Relaxed surfaces of SiReAlAu2 (P4/nmm)

Miller indices refer to the conventional cell with roughly a = 3.1 Å, c = 15.6 Å. A slab's termination, or an adsorbate's site, needn't be the most stable one. Unless it was free, the lattice is the bulk crystal's, which may come from another functional.

A (001) slab (2 Al, 4 Au, 2 Re and 2 Si atoms), relaxed in RPBE:
10
Lattice="3.1734 0 0 0 3.1734 0 0 0 28.2629" pbc="T T F"
Au 0.793 0.793 7.352
Au 2.38 2.38 9.232
Al 0.793 0.793 10.724
Re 2.38 2.38 12.273
Si 0.793 0.793 13.435
Si 2.38 2.38 14.828
Re 0.793 0.793 15.989
Al 2.38 2.38 17.539
Au 0.793 0.793 19.031
Au 2.38 2.38 20.911

A (001) slab with CO2H added as an adsorbate (8 Al, 16 Au, 1 C, 1 H, 2 O, 8 Re and 8 Si atoms), relaxed in RPBE with the first 20 atoms held:
44
Lattice="6.3468 0 0 0 6.3468 0 0 0 28.2629" pbc="T T F"
Au 0.793 0.793 6.102
Au 3.967 0.793 6.102
Au 0.793 3.967 6.102
Au 3.967 3.967 6.102
Au 2.38 2.38 7.982
Au 5.553 2.38 7.982
Au 2.38 5.553 7.982
Au 5.553 5.553 7.982
Al 0.793 0.793 9.474
Al 3.967 0.793 9.474
Al 0.793 3.967 9.474
Al 3.967 3.967 9.474
Re 2.38 2.38 11.023
Re 5.553 2.38 11.023
Re 2.38 5.553 11.023
Re 5.553 5.553 11.023
Si 0.793 0.793 12.185
Si 3.967 0.793 12.185
Si 0.793 3.967 12.185
Si 3.967 3.967 12.185
Si 2.38 2.38 13.578
Si 5.553 2.383 13.579
Si 5.553 5.55 13.578
Si 2.38 5.553 13.577
Re 0.788 0.792 14.735
Re 3.971 0.792 14.735
Re 0.793 3.968 14.742
Re 3.966 3.969 14.742
Al 2.38 2.352 16.279
Al 5.552 2.393 16.298
Al 5.555 5.54 16.306
Al 2.376 5.575 16.288
Au 0.804 0.817 17.804
Au 3.954 0.807 17.797
Au 0.871 3.925 17.776
Au 3.881 3.931 17.771
Au 5.545 2.441 19.621
Au 5.555 5.49 19.563
Au 2.374 5.513 19.674
Au 2.451 2.571 20.002
C 2.374 1.554 21.827
O 2.352 0.325 21.913
H 2.373 3.205 22.775
O 2.351 2.254 22.992

A (001) slab with CO2H added as an adsorbate (8 Al, 16 Au, 1 C, 1 H, 2 O, 8 Re and 8 Si atoms), relaxed in RPBE with the first 20 atoms held:
44
Lattice="6.3468 0 0 0 6.3468 0 0 0 28.2629" pbc="T T F"
Au 0.793 0.793 6.102
Au 3.967 0.793 6.102
Au 0.793 3.967 6.102
Au 3.967 3.967 6.102
Au 2.38 2.38 7.982
Au 5.553 2.38 7.982
Au 2.38 5.553 7.982
Au 5.553 5.553 7.982
Al 0.793 0.793 9.474
Al 3.967 0.793 9.474
Al 0.793 3.967 9.474
Al 3.967 3.967 9.474
Re 2.38 2.38 11.023
Re 5.553 2.38 11.023
Re 2.38 5.553 11.023
Re 5.553 5.553 11.023
Si 0.793 0.793 12.185
Si 3.967 0.793 12.185
Si 0.793 3.967 12.185
Si 3.967 3.967 12.185
Si 2.38 2.379 13.577
Si 5.554 2.381 13.578
Si 2.381 5.555 13.579
Si 5.553 5.553 13.577
Re 0.794 0.791 14.74
Re 3.968 0.793 14.741
Re 0.797 3.969 14.735
Re 3.964 3.968 14.738
Al 2.376 2.368 16.287
Al 5.56 2.394 16.286
Al 5.548 5.543 16.29
Al 2.386 5.566 16.308
Au 0.731 0.824 17.788
Au 4.028 0.846 17.787
Au 0.785 3.944 17.782
Au 3.977 3.917 17.789
Au 2.367 2.342 19.642
Au 5.533 5.527 19.623
Au 2.4 5.595 19.578
Au 5.609 2.42 19.984
C 5.617 2.539 22.076
O 5.906 3.804 22.528
O 5.39 1.612 22.825
H 5.874 3.768 23.51

A (001) slab (8 Al, 16 Au, 8 Re and 8 Si atoms), relaxed in RPBE with the first 20 atoms held:
40
Lattice="6.3468 0 0 0 6.3468 0 0 0 28.2629" pbc="T T F"
Au 0.793 0.793 6.102
Au 3.967 0.793 6.102
Au 0.793 3.967 6.102
Au 3.967 3.967 6.102
Au 2.38 2.38 7.982
Au 5.553 2.38 7.982
Au 2.38 5.553 7.982
Au 5.553 5.553 7.982
Al 0.793 0.793 9.474
Al 3.967 0.793 9.474
Al 0.793 3.967 9.474
Al 3.967 3.967 9.474
Re 2.38 2.38 11.023
Re 5.553 2.38 11.023
Re 2.38 5.553 11.023
Re 5.553 5.553 11.023
Si 0.793 0.793 12.185
Si 3.967 0.793 12.185
Si 0.793 3.967 12.185
Si 3.967 3.967 12.185
Si 2.381 2.382 13.577
Si 5.553 2.382 13.577
Si 2.38 5.554 13.577
Si 5.554 5.554 13.577
Re 0.794 0.796 14.739
Re 3.967 0.795 14.739
Re 0.793 3.968 14.739
Re 3.968 3.969 14.74
Al 2.382 2.38 16.29
Al 5.552 2.373 16.292
Al 2.374 5.556 16.292
Al 5.56 5.564 16.291
Au 0.802 0.803 17.809
Au 3.958 0.783 17.8
Au 0.785 3.956 17.788
Au 3.975 3.977 17.781
Au 2.405 2.411 19.677
Au 5.528 2.382 19.678
Au 2.368 5.521 19.679
Au 5.565 5.552 19.678

A (001) slab with CO2H added as an adsorbate (8 Al, 16 Au, 1 C, 1 H, 2 O, 8 Re and 8 Si atoms), relaxed in RPBE with the first 20 atoms held:
44
Lattice="6.3468 0 0 0 6.3468 0 0 0 28.2629" pbc="T T F"
Au 0.793 0.793 6.102
Au 3.967 0.793 6.102
Au 0.793 3.967 6.102
Au 3.967 3.967 6.102
Au 2.38 2.38 7.982
Au 5.553 2.38 7.982
Au 2.38 5.553 7.982
Au 5.553 5.553 7.982
Al 0.793 0.793 9.474
Al 3.967 0.793 9.474
Al 0.793 3.967 9.474
Al 3.967 3.967 9.474
Re 2.38 2.38 11.023
Re 5.553 2.38 11.023
Re 2.38 5.553 11.023
Re 5.553 5.553 11.023
Si 0.793 0.793 12.185
Si 3.967 0.793 12.185
Si 0.793 3.967 12.185
Si 3.967 3.967 12.185
Si 2.381 2.38 13.578
Si 5.552 2.38 13.578
Si 2.378 5.554 13.581
Si 5.555 5.554 13.581
Re 0.793 0.795 14.742
Re 3.967 0.791 14.735
Re 0.793 3.965 14.743
Re 3.967 3.97 14.734
Al 2.398 2.38 16.284
Al 5.534 2.38 16.284
Al 2.36 5.552 16.304
Al 5.572 5.552 16.304
Au 3.966 0.805 17.767
Au 0.792 0.88 17.773
Au 0.793 3.872 17.775
Au 3.966 3.951 17.767
Au 2.327 5.549 19.565
Au 5.604 5.549 19.565
Au 2.403 2.373 19.743
Au 5.526 2.372 19.743
O 2.81 2.369 21.98
O 5.118 2.372 21.979
C 3.964 2.373 22.507
H 3.964 2.378 23.62

A (001) slab with CO2H added as an adsorbate (8 Al, 16 Au, 1 C, 1 H, 2 O, 8 Re and 8 Si atoms), relaxed in RPBE with the first 20 atoms held:
44
Lattice="6.3468 0 0 0 6.3468 0 0 0 28.2629" pbc="T T F"
Au 0.793 0.793 6.102
Au 3.967 0.793 6.102
Au 0.793 3.967 6.102
Au 3.967 3.967 6.102
Au 2.38 2.38 7.982
Au 5.553 2.38 7.982
Au 2.38 5.553 7.982
Au 5.553 5.553 7.982
Al 0.793 0.793 9.474
Al 3.967 0.793 9.474
Al 0.793 3.967 9.474
Al 3.967 3.967 9.474
Re 2.38 2.38 11.023
Re 5.553 2.38 11.023
Re 2.38 5.553 11.023
Re 5.553 5.553 11.023
Si 0.793 0.793 12.185
Si 3.967 0.793 12.185
Si 0.793 3.967 12.185
Si 3.967 3.967 12.185
Si 2.38 2.379 13.58
Si 5.554 2.379 13.58
Si 2.38 5.554 13.58
Si 5.554 5.554 13.58
Re 0.794 0.793 14.729
Re 3.967 0.793 14.734
Re 0.794 3.967 14.743
Re 3.967 3.967 14.748
Al 2.383 2.384 16.294
Al 5.553 2.384 16.294
Al 2.383 5.549 16.294
Al 5.553 5.549 16.294
Au 0.795 0.793 17.756
Au 3.968 0.793 17.759
Au 0.795 3.967 17.775
Au 3.968 3.967 17.788
Au 2.386 2.392 19.643
Au 5.549 2.392 19.644
Au 2.386 5.541 19.643
Au 5.549 5.542 19.644
O 1.954 0.793 21.682
O 5.998 0.793 21.685
C 0.803 0.793 22.225
H 0.805 0.793 23.341
